Relaxed structures: RbRuCl6

In RbRuCl6, one Cl atom in 24 was replaced by O, F or Se. All runs used one cell of 32 atoms, in which the atoms and the lattice relaxed.

RbRuCl6 (R-3m), spin-polarized, relaxed in r2SCAN:
{"group": "R-3m", "cell": {"a": 9.544, "c": 8.467}, "sites": [["Cl", "18h", 0.1061, 0.553, 0.3247], ["Rb", "3a", 0, 0, 0], ["Ru", "3b", 0, 0, 0.5]]}

RbRuCl6 (R-3m), spin-polarized, relaxed in r2SCAN+D3(BJ)-ATM:
{"group": "R-3m", "cell": {"a": 9.405, "c": 8.411}, "sites": [["Cl", "18h", 0.1029, 0.5515, 0.3255], ["Rb", "3a", 0, 0, 0], ["Ru", "3b", 0, 0, 0.5]]}

O substituting for Cl in RbRuCl6 (R-3m), 1 in 24, spin-polarized, relaxed in r2SCAN:
32
Lattice="-4.6505 8.2049 0.0415 9.4309 0.075 -0.0415 0.0923 5.4667 -11.3283" pbc="T T T"
Rb 9.386 5.621 -11.295
Cl 0.036 9.134 -11.193
Cl 1.669 11.962 -11.193
Cl -1.58 11.952 -11.112
Ru 0.076 10.996 -9.831
Cl 1.721 6.467 -8.562
Cl 1.73 10.041 -8.556
Cl 4.821 11.836 -8.562
Cl 4.759 4.652 -8.504
Rb 4.866 8.23 -8.504
Cl -1.519 10.037 -8.463
Cl 8.011 6.415 -8.241
Ru 0.41 5.283 -7.01
O 1.749 4.51 -6.419
Cl 8.228 4.443 -5.678
Cl 0.396 7.137 -5.636
Cl 3.198 9.194 -5.592
Rb 0.152 10.952 -5.649
Cl 4.808 6.377 -5.519
Cl -2.989 9.133 -5.478
Ru 4.78 8.28 -4.199
Cl -0.027 1.892 -2.886
Cl 3.058 3.754 -2.893
Cl 3.128 7.357 -2.886
Cl 6.317 3.754 -2.831
Cl -3.06 7.287 -2.771
Cl 0.037 9.137 -2.789
Rb -0.062 5.556 -2.668
Ru 4.664 2.827 -1.504
Cl 3.032 1.896 -0.188
Cl 4.654 4.706 -0.188
Cl 6.275 1.897 -0.137

O substituting for Cl in RbRuCl6 (R-3m), 1 in 24, spin-polarized, relaxed in PBEsol:
32
Lattice="-4.5246 8.0644 -0.0066 9.2463 0.1138 0.0066 0.056 5.4198 -11.2221" pbc="T T T"
Rb 9.062 5.672 -11.127
Cl -0.044 9.051 -11.089
Cl 1.583 11.869 -11.089
Cl -1.641 11.852 -10.964
Ru 0.018 10.894 -9.731
Cl 1.724 6.376 -8.574
Cl 4.783 11.675 -8.574
Cl 1.691 9.928 -8.501
Rb 4.808 8.128 -8.375
Cl 4.594 4.662 -8.339
Cl -1.543 9.932 -8.345
Cl 7.877 6.356 -8.029
Ru 0.549 5.135 -7.003
O 1.925 4.341 -6.5
Cl 8.259 4.304 -5.586
Cl 0.599 6.938 -5.593
Rb 0.163 10.81 -5.63
Cl 3.144 9.089 -5.529
Cl 4.753 6.292 -5.389
Cl -2.875 8.981 -5.395
Ru 4.69 8.197 -4.105
Cl 2.933 3.759 -2.92
Cl -0.082 1.916 -2.828
Cl 6.173 3.757 -2.83
Cl 3.021 7.291 -2.828
Cl 0.03 9.018 -2.836
Cl -3.007 7.188 -2.682
Rb -0.095 5.507 -2.637
Ru 4.515 2.846 -1.523
Cl 2.883 1.923 -0.233
Cl 4.498 4.72 -0.233
Cl 6.106 1.927 -0.142

O substituting for Cl in RbRuCl6 (R-3m), 1 in 24, spin-polarized, relaxed in r2SCAN+D3(BJ)-ATM:
32
Lattice="-4.5827 8.0894 0.0439 9.297 0.076 -0.0439 0.0953 5.3885 -11.2418" pbc="T T T"
Rb 9.268 5.536 -11.215
Cl 0.042 8.978 -11.118
Cl 1.675 11.806 -11.118
Cl -1.569 11.793 -11.039
Ru 0.084 10.839 -9.759
Cl 1.719 6.384 -8.487
Cl 1.736 9.885 -8.487
Cl 4.76 11.65 -8.487
Cl 4.7 4.609 -8.437
Rb 4.817 8.106 -8.44
Cl -1.51 9.88 -8.393
Cl 7.874 6.341 -8.199
Ru 0.403 5.211 -6.943
O 1.734 4.443 -6.323
Cl 8.067 4.387 -5.632
Cl 0.366 7.075 -5.588
Cl 3.139 9.075 -5.558
Rb 0.146 10.803 -5.608
Cl 4.741 6.26 -5.487
Cl -2.919 9.019 -5.443
Ru 4.718 8.163 -4.169
Cl -0.022 1.886 -2.855
Cl 2.994 3.715 -2.888
Cl 3.07 7.241 -2.855
Cl 6.248 3.716 -2.818
Cl 0.038 8.986 -2.775
Rb -0.036 5.464 -2.658
Cl -2.988 7.169 -2.745
Ru 4.598 2.789 -1.495
Cl 2.967 1.86 -0.181
Cl 4.587 4.666 -0.181
Cl 6.205 1.861 -0.13

F substituting for Cl in RbRuCl6 (R-3m), 1 in 24, spin-polarized, relaxed in r2SCAN:
32
Lattice="-4.8128 8.2647 0.0428 9.5639 -0.0357 -0.0428 0.0285 5.4696 -11.2028" pbc="T T T"
Cl 0.086 9.043 -11.123
Cl 1.713 11.862 -11.123
Rb -4.625 13.642 -11.117
Ru 0.042 10.948 -9.831
Cl 4.808 4.591 -8.574
Cl -1.634 10.034 -8.531
Cl 8.007 6.349 -8.419
Rb 4.744 8.233 -8.413
Cl 1.618 10.038 -8.413
Cl 1.708 6.363 -8.163
Cl 4.845 11.798 -8.163
Ru -0.038 5.508 -6.928
Cl 7.849 4.556 -5.693
F 1.205 4.79 -5.664
Rb 4.672 2.789 -5.649
Cl 4.684 6.371 -5.573
Cl -0.083 7.418 -5.65
Cl 3.081 9.193 -5.46
Cl -3.237 9.252 -5.531
Ru 4.748 8.231 -4.201
Rb 0.189 5.377 -2.922
Cl -3.14 7.299 -2.916
Cl 0.04 1.845 -2.816
Cl 3.171 3.655 -2.76
Cl 6.423 3.655 -2.754
Cl 3.173 7.272 -2.816
Cl -0.015 9.104 -2.711
Ru 4.807 2.711 -1.42
Cl 3.172 1.776 -0.077
Cl 6.426 1.776 -0.087
Cl 4.799 4.594 -0.077
Cl -1.56 6.387 -0.048

F substituting for Cl in RbRuCl6 (R-3m), 1 in 24, spin-polarized, relaxed in PBEsol:
32
Lattice="-4.7074 8.1198 0.0291 9.3856 -0.0168 -0.0291 0.023 5.3887 -11.0695" pbc="T T T"
Cl 0.099 8.879 -10.996
Cl 1.717 11.68 -10.996
Rb -4.523 13.415 -10.997
Ru 0.051 10.774 -9.72
Cl 4.705 4.556 -8.466
Cl -1.623 9.87 -8.437
Cl 7.815 6.292 -8.319
Rb 4.654 8.117 -8.309
Cl 1.608 9.876 -8.297
Cl 1.675 6.287 -8.073
Cl 4.75 11.612 -8.073
Ru -0.062 5.438 -6.85
Rb 4.548 2.776 -5.579
Cl 7.658 4.509 -5.614
F 1.184 4.719 -5.582
Cl -0.105 7.336 -5.585
Cl 4.611 6.262 -5.524
Cl -3.147 9.099 -5.495
Cl 3.012 9.065 -5.372
Ru 4.685 8.099 -4.149
Rb 0.179 5.299 -2.897
Cl -3.023 7.147 -2.908
Cl 0.066 1.821 -2.765
Cl 3.134 7.135 -2.765
Cl 3.103 3.611 -2.714
Cl 6.336 3.61 -2.723
Cl 0.012 8.931 -2.694
Ru 4.734 2.669 -1.395
Cl 3.114 1.737 -0.059
Cl 6.349 1.736 -0.08
Cl 4.731 4.538 -0.059
Cl -1.531 6.286 -0.07

F substituting for Cl in RbRuCl6 (R-3m), 1 in 24, spin-polarized, relaxed in r2SCAN+D3(BJ)-ATM:
32
Lattice="-4.7013 8.1321 0.051 9.3933 -0.0054 -0.051 0.0548 5.3862 -11.1383" pbc="T T T"
Cl 0.123 8.889 -11.066
Cl 1.748 11.703 -11.066
Rb -4.511 13.44 -11.045
Ru 0.089 10.784 -9.767
Cl 4.753 4.556 -8.516
Cl -1.579 9.864 -8.465
Cl 7.869 6.293 -8.37
Rb 4.725 8.108 -8.37
Cl 1.667 9.873 -8.362
Cl 1.736 6.277 -8.132
Cl 4.816 11.612 -8.132
Ru 0.005 5.415 -6.887
Cl 7.728 4.489 -5.659
Rb 4.559 2.785 -5.619
F 1.258 4.691 -5.634
Cl -0.033 7.321 -5.608
Cl 4.619 6.271 -5.547
Cl -3.13 9.123 -5.496
Cl 3.021 9.092 -5.437
Ru 4.683 8.132 -4.179
Rb 0.159 5.326 -2.889
Cl -3.035 7.17 -2.885
Cl 0.035 1.845 -2.797
Cl 6.336 3.634 -2.756
Cl 3.112 7.174 -2.797
Cl 3.088 3.635 -2.744
Cl 0.012 8.954 -2.705
Ru 4.728 2.688 -1.418
Cl 3.106 1.748 -0.07
Cl 6.356 1.748 -0.099
Cl 4.731 4.563 -0.07
Cl -1.549 6.312 -0.032

F substituting for Cl in RbRuCl6 (R-3m), 1 in 24, spin-polarized, relaxed in HSE06:
32
Lattice="-5.1503 8.6878 0.0288 10.099 -0.1164 -0.0288 -0.0316 5.7325 -11.218" pbc="T T T"
Cl -0.026 9.571 -11.128
Cl 1.596 12.38 -11.128
Rb -4.875 14.243 -11.144
Ru -0.079 11.474 -9.858
Cl 5.018 4.682 -8.596
Cl -1.748 10.573 -8.567
Cl 8.506 6.518 -8.411
Rb 4.763 8.679 -8.415
Cl 1.489 10.569 -8.437
Cl 1.648 6.618 -8.155
Cl 4.99 12.407 -8.155
Ru -0.1 5.772 -6.934
Rb 4.974 2.842 -5.657
Cl 8.334 4.748 -5.686
F 1.138 5.057 -5.682
Cl -0.146 7.668 -5.657
Cl 4.884 6.731 -5.58
Cl -3.589 9.665 -5.552
Cl 3.281 9.534 -5.435
Ru 4.956 8.567 -4.206
Rb 0.377 5.497 -2.953
Cl -3.472 7.719 -2.962
Cl 0.058 1.826 -2.82
Cl 3.417 3.742 -2.801
Cl 3.397 7.608 -2.82
Cl 6.648 3.742 -2.713
Cl -0.118 9.631 -2.684
Ru 5.017 2.818 -1.414
Cl 3.348 1.913 -0.107
Cl 4.966 4.716 -0.107
Cl -1.596 6.636 -0.069
Cl 6.582 1.914 -0.032
